Relaxed crystal structures

Ti3GeO8 (Cmmm), relaxed in HSE06:
{"group": "Cmmm", "cell": {"a": 6.41, "b": 6.424, "c": 5.859}, "sites": [["Ge", "2a", 0, 0, 0], ["Ti", "2d", 0, 0, 0.5], ["Ti", "4l", 0, 0.5, 0.2479], ["O", "4g", 0.3005, 0, 0], ["O", "4h", 0.3055, 0, 0.5], ["O", "8n", 0, 0.1924, 0.243]]}
